Relaxed structures from a DFT study of SiClN(CH3)2 adsorbed on Si-terminated TaSi2(10-12)

They can include metastable forms and reference structures, such as a clean host or a free molecule. Learned potentials proposed many of the starting structures, and made any amorphous part.

A slab (C2ClH6NSi61Ta27), relaxed in rev-vdW-DF2 with the first 45 atoms held:
98
Lattice="14.3049 0 0 -4.6427 10.6756 0 0 0 25" pbc="T T F"
Si 10.787 1.638 6
Si 6.519 2.264 6.038
Si -0.298 5.197 6
Si 9.74 5.822 6.038
Si 2.923 8.755 6
Si -1.344 9.381 6.038
Si 13.721 0.529 6.488
Si 2.636 4.087 6.488
Si 5.857 7.646 6.488
Ta 8.317 0.564 6.88
Si 4.068 1.101 6.86
Ta 11.538 4.123 6.88
Si 7.289 4.66 6.86
Ta 0.454 7.681 6.88
Si 10.509 8.218 6.86
Ta 0.257 3.004 7.31
Ta 3.478 6.563 7.31
Ta 6.698 10.121 7.31
Ta 1.67 0.107 7.74
Ta 4.891 3.665 7.74
Ta 8.112 7.224 7.74
Si 9.069 3.049 7.759
Si -2.015 6.607 7.759
Si 1.205 10.166 7.759
Si 12.182 1.921 8.132
Si 1.098 5.48 8.132
Si 4.319 9.038 8.132
Si 6.761 2.045 8.581
Si 2.493 2.671 8.62
Si 9.981 5.604 8.581
Si 5.714 6.229 8.62
Si -1.103 9.162 8.581
Si 8.935 9.788 8.62
Si 9.695 0.936 9.069
Si -1.389 4.494 9.069
Si 1.831 8.053 9.069
Si 0.042 1.508 9.442
Si 3.263 5.067 9.442
Si 6.483 8.625 9.442
Ta 4.291 0.971 9.461
Ta 7.512 4.53 9.461
Ta 10.733 8.088 9.461
Ta 10.536 3.411 9.891
Ta -0.548 6.97 9.891
Ta 2.672 10.528 9.891
Ta 11.954 0.518 10.299
Si 5.04 3.439 10.307
Ta 0.865 4.071 10.298
Si 8.274 7.018 10.337
Ta 4.076 7.631 10.285
Si -2.811 10.557 10.316
Si 8.183 2.317 10.688
Si 11.416 5.866 10.682
Si 0.319 9.439 10.694
Si 12.773 3.083 11.173
Si 1.691 6.637 11.171
Si 9.148 9.562 11.204
Si 4.915 10.188 11.156
Si 2.697 2.454 11.272
Si 5.886 6.021 11.273
Si 5.647 1.348 11.711
Si 8.901 4.889 11.684
Si -2.181 8.448 11.697
Ta 0.265 1.406 12.024
Ta 3.503 4.958 12.023
Ta 6.721 8.534 12.088
Si 10.386 1.93 12.207
Si -0.675 5.476 12.211
Si 2.53 9.053 12.205
Ta 3.332 0.221 12.395
Ta 6.545 3.768 12.373
Ta 9.79 7.349 12.419
Ta 7.91 0.913 12.831
Ta 11.132 4.476 12.837
Ta 0.056 8.032 12.845
Si 12.168 0.33 12.916
Si 1.122 3.82 12.944
Si 4.288 7.41 12.903
Si 4.176 2.659 13.243
Si -3.667 9.807 13.158
Si 7.405 6.153 13.279
Si 12.759 2.659 13.59
Si 8.847 3.314 13.611
Si 1.687 6.202 13.576
Si -2.188 6.865 13.619
Si 4.958 9.833 13.578
Si 1.007 10.431 13.627
Si 8.175 8.317 14.246
N 7.538 6.735 15.129
H 5.517 7.384 15.292
H 9.494 5.978 15.475
C 6.259 6.822 15.873
C 8.529 6.043 15.991
Cl 8.352 9.575 15.954
H 5.873 5.808 16.065
H 8.177 5.026 16.226
H 6.431 7.339 16.829
H 8.645 6.617 16.924

A slab (C2ClH6NSi61Ta27), relaxed in rev-vdW-DF2 with the first 45 atoms held:
98
Lattice="14.3049 0 0 -4.6427 10.6756 0 0 0 25" pbc="T T F"
Si 10.787 1.638 6
Si 6.519 2.264 6.038
Si -0.298 5.197 6
Si 9.74 5.822 6.038
Si 2.923 8.755 6
Si -1.344 9.381 6.038
Si 13.721 0.529 6.488
Si 2.636 4.087 6.488
Si 5.857 7.646 6.488
Ta 8.317 0.564 6.88
Si 4.068 1.101 6.86
Ta 11.538 4.123 6.88
Si 7.289 4.66 6.86
Ta 0.454 7.681 6.88
Si 10.509 8.218 6.86
Ta 0.257 3.004 7.31
Ta 3.478 6.563 7.31
Ta 6.698 10.121 7.31
Ta 1.67 0.107 7.74
Ta 4.891 3.665 7.74
Ta 8.112 7.224 7.74
Si 9.069 3.049 7.759
Si -2.015 6.607 7.759
Si 1.205 10.166 7.759
Si 12.182 1.921 8.132
Si 1.098 5.48 8.132
Si 4.319 9.038 8.132
Si 6.761 2.045 8.581
Si 2.493 2.671 8.62
Si 9.981 5.604 8.581
Si 5.714 6.229 8.62
Si -1.103 9.162 8.581
Si 8.935 9.788 8.62
Si 9.695 0.936 9.069
Si -1.389 4.494 9.069
Si 1.831 8.053 9.069
Si 0.042 1.508 9.442
Si 3.263 5.067 9.442
Si 6.483 8.625 9.442
Ta 4.291 0.971 9.461
Ta 7.512 4.53 9.461
Ta 10.733 8.088 9.461
Ta 10.536 3.411 9.891
Ta -0.548 6.97 9.891
Ta 2.672 10.528 9.891
Ta 11.947 0.509 10.298
Si 5.046 3.445 10.317
Ta 0.871 4.068 10.298
Si 8.269 7.002 10.325
Ta 4.083 7.635 10.3
Si -2.814 10.555 10.313
Si 8.177 2.326 10.703
Si 11.395 5.878 10.716
Si 0.314 9.44 10.69
Si 12.79 3.06 11.158
Si 5.916 6.021 11.245
Si 1.694 6.64 11.178
Si 9.144 9.57 11.236
Si 4.908 10.194 11.172
Si 2.712 2.457 11.256
Si 5.645 1.367 11.726
Si 8.879 4.917 11.662
Si -2.228 8.482 11.716
Ta 0.295 1.404 12.022
Ta 3.505 4.968 12.027
Ta 6.722 8.525 12.017
Si 10.424 1.887 12.21
Si -0.673 5.466 12.205
Si 2.54 9.042 12.216
Ta 3.321 0.227 12.397
Ta 6.543 3.807 12.407
Ta 9.738 7.342 12.477
Ta 7.914 0.902 12.845
Ta 11.13 4.446 12.84
Ta 0.057 8.044 12.827
Si 12.236 0.228 12.943
Si 1.13 3.834 12.937
Si 4.338 7.377 12.942
Si 7.386 6.245 13.239
Si -3.734 9.81 13.225
Si 4.135 2.671 13.254
Si 8.855 3.273 13.542
Si 12.788 2.635 13.557
Si 1.679 6.214 13.587
Si 4.894 9.749 13.577
Si 1.008 10.421 13.622
Si -2.157 6.871 13.687
Si 10.053 5.915 14.706
N -2.724 6.722 15.539
H -1.682 4.886 15.77
H -3.617 8.634 15.753
C -1.853 5.815 16.33
C -2.935 7.973 16.303
H -1.971 8.487 16.448
Cl 8.895 5.574 16.455
H -0.888 6.31 16.523
H -2.345 5.579 17.287
H 10.93 7.728 17.281

A slab (C2ClH6NSi61Ta27), relaxed in rev-vdW-DF2 with the first 45 atoms held:
98
Lattice="14.3049 0 0 -4.6427 10.6756 0 0 0 25" pbc="T T F"
Si 10.787 1.638 6
Si 6.519 2.264 6.038
Si -0.298 5.197 6
Si 9.74 5.822 6.038
Si 2.923 8.755 6
Si -1.344 9.381 6.038
Si 13.721 0.529 6.488
Si 2.636 4.087 6.488
Si 5.857 7.646 6.488
Ta 8.317 0.564 6.88
Si 4.068 1.101 6.86
Ta 11.538 4.123 6.88
Si 7.289 4.66 6.86
Ta 0.454 7.681 6.88
Si 10.509 8.218 6.86
Ta 0.257 3.004 7.31
Ta 3.478 6.563 7.31
Ta 6.698 10.121 7.31
Ta 1.67 0.107 7.74
Ta 4.891 3.665 7.74
Ta 8.112 7.224 7.74
Si 9.069 3.049 7.759
Si -2.015 6.607 7.759
Si 1.205 10.166 7.759
Si 12.182 1.921 8.132
Si 1.098 5.48 8.132
Si 4.319 9.038 8.132
Si 6.761 2.045 8.581
Si 2.493 2.671 8.62
Si 9.981 5.604 8.581
Si 5.714 6.229 8.62
Si -1.103 9.162 8.581
Si 8.935 9.788 8.62
Si 9.695 0.936 9.069
Si -1.389 4.494 9.069
Si 1.831 8.053 9.069
Si 0.042 1.508 9.442
Si 3.263 5.067 9.442
Si 6.483 8.625 9.442
Ta 4.291 0.971 9.461
Ta 7.512 4.53 9.461
Ta 10.733 8.088 9.461
Ta 10.536 3.411 9.891
Ta -0.548 6.97 9.891
Ta 2.672 10.528 9.891
Ta 11.947 0.516 10.302
Si 5.053 3.453 10.312
Ta 0.875 4.067 10.308
Si 8.267 7.004 10.312
Ta 4.085 7.624 10.288
Si -2.83 10.562 10.304
Si 8.18 2.317 10.69
Si 11.401 5.882 10.695
Si 0.328 9.447 10.694
Si 12.773 3.088 11.175
Si 1.682 6.64 11.169
Si 9.137 9.57 11.242
Si 4.918 10.199 11.174
Si 2.72 2.45 11.312
Si 5.928 6.023 11.256
Si 8.877 4.927 11.717
Si -2.223 8.462 11.709
Si 5.602 1.378 11.809
Ta 0.277 1.416 12.02
Ta 3.5 5 12.007
Ta 6.729 8.527 12.028
Si 10.411 1.921 12.211
Si -0.688 5.48 12.211
Si 2.561 9.03 12.187
Ta 3.303 0.167 12.395
Ta 6.569 3.794 12.378
Ta 9.768 7.347 12.387
Ta 7.916 0.919 12.827
Ta 11.139 4.482 12.843
Ta 0.053 8.035 12.827
Si 12.217 0.268 12.948
Si 4.347 7.388 12.926
Si 1.113 3.837 12.957
Si -3.754 9.783 13.245
Si 4.208 2.884 13.333
Si 7.369 6.224 13.251
Si 12.751 2.637 13.579
Si 8.886 3.3 13.605
Si 1.678 6.215 13.585
Si -2.202 6.874 13.627
Si 4.895 9.767 13.58
Si 0.992 10.392 13.702
Si 3.491 1.15 14.741
N 5.034 0.436 15.513
H 6.227 2.191 15.56
H -0.609 9.264 15.871
C 5.963 1.352 16.215
Cl 2.258 1.642 16.362
C 0.081 9.947 16.389
H 6.883 0.807 16.481
H 1.011 9.407 16.621
H 5.487 1.736 17.131
H -0.386 10.3 17.321

A slab (C2ClH6NSi61Ta27), relaxed in rev-vdW-DF2 with the first 45 atoms held:
98
Lattice="14.3049 0 0 -4.6427 10.6756 0 0 0 25" pbc="T T F"
Si 10.787 1.638 6
Si 6.519 2.264 6.038
Si -0.298 5.197 6
Si 9.74 5.822 6.038
Si 2.923 8.755 6
Si -1.344 9.381 6.038
Si 13.721 0.529 6.488
Si 2.636 4.087 6.488
Si 5.857 7.646 6.488
Ta 8.317 0.564 6.88
Si 4.068 1.101 6.86
Ta 11.538 4.123 6.88
Si 7.289 4.66 6.86
Ta 0.454 7.681 6.88
Si 10.509 8.218 6.86
Ta 0.257 3.004 7.31
Ta 3.478 6.563 7.31
Ta 6.698 10.121 7.31
Ta 1.67 0.107 7.74
Ta 4.891 3.665 7.74
Ta 8.112 7.224 7.74
Si 9.069 3.049 7.759
Si -2.015 6.607 7.759
Si 1.205 10.166 7.759
Si 12.182 1.921 8.132
Si 1.098 5.48 8.132
Si 4.319 9.038 8.132
Si 6.761 2.045 8.581
Si 2.493 2.671 8.62
Si 9.981 5.604 8.581
Si 5.714 6.229 8.62
Si -1.103 9.162 8.581
Si 8.935 9.788 8.62
Si 9.695 0.936 9.069
Si -1.389 4.494 9.069
Si 1.831 8.053 9.069
Si 0.042 1.508 9.442
Si 3.263 5.067 9.442
Si 6.483 8.625 9.442
Ta 4.291 0.971 9.461
Ta 7.512 4.53 9.461
Ta 10.733 8.088 9.461
Ta 10.536 3.411 9.891
Ta -0.548 6.97 9.891
Ta 2.672 10.528 9.891
Ta 11.956 0.507 10.347
Si 5.043 3.443 10.306
Ta 0.861 4.07 10.298
Si 8.266 7.002 10.317
Ta 4.078 7.631 10.297
Si -2.807 10.563 10.321
Si 8.182 2.33 10.698
Si 11.406 5.884 10.689
Si 0.322 9.434 10.692
Si 2.711 2.457 11.248
Si 12.761 3.09 11.175
Si 5.918 6.013 11.215
Si 1.695 6.637 11.17
Si 9.191 9.585 11.202
Si 4.91 10.203 11.168
Si 5.658 1.371 11.708
Si 8.853 4.931 11.725
Si -2.211 8.455 11.718
Ta 0.281 1.436 11.999
Ta 3.506 4.965 12.028
Ta 6.729 8.529 12.027
Si 10.382 1.937 12.214
Si -0.675 5.474 12.197
Si 2.545 9.046 12.202
Ta 3.356 0.227 12.384
Ta 6.529 3.789 12.374
Ta 9.711 7.375 12.435
Ta 7.912 0.918 12.839
Ta 11.117 4.482 12.83
Ta 0.042 8.029 12.841
Si 1.137 3.819 12.943
Si 4.384 7.38 12.941
Si 12.229 0.281 13.001
Si 7.275 6.181 13.248
Si 4.132 2.659 13.251
Si -3.556 9.941 13.277
Si 12.74 2.673 13.574
Si 8.857 3.311 13.623
Si 1.681 6.209 13.57
Si -2.21 6.838 13.582
Si 4.902 9.778 13.573
Si 1.015 10.428 13.606
Si 8.579 8.903 14.223
N -4.265 9.819 15.092
H -0.276 1.168 15.158
H 10.811 7.891 15.586
C 0.188 0.424 15.813
Cl 7.389 8.565 15.95
C -3.544 8.9 16.016
H 1.168 0.807 16.139
H -2.523 9.276 16.184
H 13.848 0.255 16.688
H 10.213 8.851 16.968

A slab (C2ClH6NSi61Ta27), relaxed in rev-vdW-DF2 with the first 45 atoms held:
98
Lattice="14.3049 0 0 -4.6427 10.6756 0 0 0 25" pbc="T T F"
Si 10.787 1.638 6
Si 6.519 2.264 6.038
Si -0.298 5.197 6
Si 9.74 5.822 6.038
Si 2.923 8.755 6
Si -1.344 9.381 6.038
Si 13.721 0.529 6.488
Si 2.636 4.087 6.488
Si 5.857 7.646 6.488
Ta 8.317 0.564 6.88
Si 4.068 1.101 6.86
Ta 11.538 4.123 6.88
Si 7.289 4.66 6.86
Ta 0.454 7.681 6.88
Si 10.509 8.218 6.86
Ta 0.257 3.004 7.31
Ta 3.478 6.563 7.31
Ta 6.698 10.121 7.31
Ta 1.67 0.107 7.74
Ta 4.891 3.665 7.74
Ta 8.112 7.224 7.74
Si 9.069 3.049 7.759
Si -2.015 6.607 7.759
Si 1.205 10.166 7.759
Si 12.182 1.921 8.132
Si 1.098 5.48 8.132
Si 4.319 9.038 8.132
Si 6.761 2.045 8.581
Si 2.493 2.671 8.62
Si 9.981 5.604 8.581
Si 5.714 6.229 8.62
Si -1.103 9.162 8.581
Si 8.935 9.788 8.62
Si 9.695 0.936 9.069
Si -1.389 4.494 9.069
Si 1.831 8.053 9.069
Si 0.042 1.508 9.442
Si 3.263 5.067 9.442
Si 6.483 8.625 9.442
Ta 4.291 0.971 9.461
Ta 7.512 4.53 9.461
Ta 10.733 8.088 9.461
Ta 10.536 3.411 9.891
Ta -0.548 6.97 9.891
Ta 2.672 10.528 9.891
Ta 11.943 0.514 10.298
Si 5.051 3.451 10.306
Ta 0.873 4.068 10.3
Si 8.265 6.996 10.306
Ta 4.087 7.615 10.285
Si -2.799 10.562 10.328
Si 8.177 2.322 10.685
Si 11.398 5.885 10.69
Si 0.297 9.444 10.702
Si 12.773 3.084 11.169
Si 5.928 6.016 11.247
Si 1.685 6.634 11.165
Si 9.125 9.555 11.201
Si 4.922 10.191 11.165
Si 2.695 2.439 11.332
Si 8.881 4.921 11.709
Si -2.228 8.483 11.735
Si 5.608 1.351 11.754
Ta 0.266 1.402 12.01
Ta 3.504 4.992 12.008
Ta 6.727 8.515 12.027
Si 10.406 1.915 12.197
Si -0.707 5.478 12.192
Si 2.58 9.013 12.18
Ta 6.574 3.788 12.359
Ta 9.762 7.337 12.374
Ta 3.249 0.206 12.522
Ta 7.921 0.911 12.811
Ta 11.133 4.469 12.83
Ta 0.054 8.016 12.818
Si 12.218 0.253 12.942
Si 1.062 3.841 12.928
Si 4.362 7.366 12.931
Si 7.372 6.218 13.238
Si -3.853 9.769 13.208
Si 4.269 2.857 13.279
Si 12.723 2.614 13.575
Si 8.873 3.296 13.604
Si 1.685 6.201 13.577
Si -2.205 6.854 13.617
Si 4.896 9.755 13.562
Si 1.022 10.372 13.624
Si 4.56 1.289 14.957
N 2.963 0.497 15.124
H 1.893 2.337 15.097
H 0.912 0.906 15.507
C 1.897 1.382 15.641
H -0.867 9.265 15.619
H -2.635 9.394 15.788
C -1.682 9.929 15.932
H 2.057 1.579 16.715
Cl 5.244 1.834 16.861
H -1.567 10.173 17.002
